Relaxed structures from a DFT study of the aqueous equilibrium [Ge(C2O4)(OH)2(H2O)2] + C2H2O4 ⇌ [Ge(C2O4)2(H2O)2] + 2 H2O; ligand, in any protonation state: oxalate

They can include metastable forms and fragments. Learned potentials proposed many of the starting structures.

A dissolved species (4 C, 1 Ge, 4 H and 10 O atoms, singlet), relaxed in B3LYP-D4 in a continuum of water:
19
pbc="F F F"
Ge -0.084 0.12 -0.017
O 1.289 -0.418 1.16
C 2.488 -0.064 0.768
O 3.518 -0.3 1.361
C 2.475 0.717 -0.582
O 1.26 0.875 -1.069
O 3.484 1.127 -1.107
O -1.478 -0.543 1.029
C -1.849 -1.767 0.71
O -2.725 -2.386 1.268
C -1.033 -2.355 -0.481
O -0.135 -1.52 -0.943
O -1.235 -3.471 -0.908
O -1.383 0.861 -1.314
O -0.25 1.808 1.013
H -1.015 1.43 -2.019
H -2.156 1.328 -0.941
H -0.118 2.636 0.511
H -1.051 1.923 1.56

A dissolved species (4 C, 1 Ge, 6 H and 11 O atoms, singlet), relaxed in B3LYP-D4 in a continuum of water:
22
pbc="F F F"
Ge 0.74 0.589 -0.395
O -0.55 -0.106 0.829
C -1.398 -1.084 0.681
O -1.548 -1.808 -0.28
C -2.283 -1.266 1.948
O -2.047 -0.422 2.938
O -3.128 -2.127 2.009
O -0.478 0.529 -1.853
C -0.385 -0.559 -2.571
O -1.051 -0.803 -3.558
C 0.696 -1.551 -2.048
O 0.918 -2.609 -2.601
O 1.324 -1.117 -0.983
O 1.901 0.408 1.224
O 2.017 1.598 -1.159
O -0.054 2.31 0.188
H -1.328 0.194 2.686
H 1.461 0.287 2.086
H 2.588 1.092 1.325
H 2.627 1.05 -1.678
H -0.567 2.314 1.018
H 0.546 3.08 0.196

A dissolved species (4 C, 1 Ge, 4 H and 10 O atoms, singlet), relaxed in B3LYP-D4 in a continuum of water:
19
pbc="F F F"
Ge 0.315 0.244 -0.544
O -0.724 -1.308 -0.145
C -0.316 -2.39 -0.756
O -0.809 -3.492 -0.632
C 0.902 -2.131 -1.692
O 1.292 -0.879 -1.682
O 1.412 -3.013 -2.349
O -0.831 1.181 0.85
C -0.341 1.099 1.989
O -0.853 1.604 3.048
C 0.994 0.331 2.145
O 1.414 -0.103 1
O 1.526 0.195 3.226
O 1.161 1.712 -1.106
O -1.143 0.606 -1.863
H -2.03 0.245 -1.676
H -1.246 1.536 -2.138
H -1.695 2.08 2.874
H 0.972 2.484 -0.549

A dissolved species (4 C, 1 Ge, 6 H and 11 O atoms, singlet), relaxed in B3LYP-D4 in a continuum of water:
22
pbc="F F F"
Ge 1.071 -0.588 0.274
O -2.325 -0.814 0.175
C -1.85 0.351 -0.066
O -0.653 0.66 -0.09
C -2.893 1.457 -0.35
O -4.157 1.089 -0.27
O -2.548 2.579 -0.624
O 1.946 1.078 0.053
C 2.204 1.386 -1.192
O 2.779 2.392 -1.555
C 1.697 0.314 -2.204
O 1.851 0.442 -3.402
O 1.109 -0.697 -1.623
O 2.592 -1.45 0.688
O -0.16 -1.942 0.435
O 0.707 0.059 2.144
H -1.5 -1.466 0.342
H -4.256 0.145 -0.037
H 2.45 -2.403 0.802
H 0.015 -2.547 1.176
H 1.414 0.605 2.537
H 0.508 -0.65 2.785

A dissolved species with 12 outer waters (4 C, 1 Ge, 28 H and 22 O atoms, singlet), relaxed in B3LYP-D4 in a continuum of water:
55
pbc="F F F"
Ge -0.004 0.24 1.074
O 1.385 -0.194 2.334
C 2.583 0.083 1.921
O 3.608 -0.096 2.557
C 2.603 0.683 0.486
O 1.417 0.778 -0.047
O 3.64 1.019 -0.056
O -1.315 -0.446 2.241
C -1.673 -1.678 2.011
O -2.583 -2.249 2.583
C -0.821 -2.354 0.899
O 0.059 -1.563 0.38
O -0.996 -3.52 0.571
O -1.248 0.729 -0.258
O -0.187 1.958 1.855
H -1.06 0.489 -1.241
H -2.253 0.612 -0.052
H -0.053 2.707 1.158
H -1.075 2.123 2.354
O -3.737 0.44 0.188
H -4.24 1.193 -0.159
H -3.952 0.398 1.152
O -0.757 0.315 -2.707
H -0.216 -0.511 -2.923
H -1.554 0.276 -3.258
O 0.234 3.768 0.092
H 0.306 3.388 -0.821
H -0.482 4.42 0.044
O -2.358 2.361 3.15
H -2.996 1.611 3.087
H -2.839 3.139 2.827
O 3.19 1.841 -2.718
H 2.272 2.192 -2.673
H 3.408 1.634 -1.785
O 0.636 -4.031 -1.695
H 0.052 -3.929 -0.912
H 0.287 -4.8 -2.17
O -4.13 0.233 2.899
H -5.015 0.245 3.295
H -3.763 -0.655 3.08
O 3.221 -0.759 -3.566
H 3.529 -0.783 -4.485
H 3.199 0.203 -3.324
O 0.55 2.743 -2.451
H 0.274 3.36 -3.146
H 0.053 1.909 -2.625
O 6.3 0.444 1.871
H 6.342 0.832 0.984
H 5.343 0.292 2.021
O 0.687 -1.776 -3.318
H 1.624 -1.467 -3.385
H 0.685 -2.554 -2.713
O -2.735 -5.473 1.661
H -3.272 -5.08 2.365
H -2.175 -4.735 1.344

A dissolved species with 12 outer waters (4 C, 1 Ge, 30 H and 23 O atoms, singlet), relaxed in B3LYP-D4 in a continuum of water:
58
pbc="F F F"
Ge 1.903 0.606 -1.146
O 0.652 -0.493 -0.177
C 0.222 -1.692 -0.369
O 0.368 -2.396 -1.354
C -0.56 -2.254 0.851
O -0.435 -1.652 2.003
O -1.243 -3.256 0.717
O 1.265 0.038 -2.86
C 1.809 -1.048 -3.314
O 1.495 -1.603 -4.357
C 2.932 -1.611 -2.397
O 3.579 -2.594 -2.705
O 3.082 -0.922 -1.3
O 2.573 0.942 0.624
O 3.046 1.791 -1.923
O 0.453 1.883 -1.096
H 0.113 -0.8 2.024
H 1.902 0.85 1.396
H 3.136 1.767 0.722
H 3.609 2.245 -1.267
H -0.136 1.961 -0.263
H 0.68 2.79 -1.473
O -1.325 -1.245 -4.553
H -0.351 -1.342 -4.615
H -1.598 -0.912 -5.421
O -1.098 1.916 0.952
H -1.751 1.199 0.675
H -1.61 2.722 1.117
O -1.887 0.606 -2.552
H -1.665 -0.054 -3.251
H -1.037 1.008 -2.303
O -5.246 -0.327 0.514
H -5.369 -1.246 0.867
H -5.551 0.258 1.224
O -3.214 -3.753 2.631
H -2.469 -3.587 2.01
H -3.006 -3.219 3.413
O -2.549 -0.066 0.033
H -3.523 -0.127 0.179
H -2.415 0.072 -0.935
O 3.051 -2.372 1.242
H 3.121 -1.909 0.386
H 2.384 -1.864 1.727
O 1.36 3.987 -2.34
H 1.633 4.746 -1.8
H 2.161 3.422 -2.414
O -5.499 -2.91 1.365
H -6.237 -3.067 1.973
H -4.692 -3.208 1.857
O 4.128 3.039 0.457
H 5.005 2.993 0.873
H 3.775 3.914 0.688
O 0.773 0.635 2.406
H 0.058 1.23 2.07
H 0.924 0.839 3.365
O 1.257 1.096 5.024
H 1.549 2.002 5.216
H 0.472 0.971 5.582
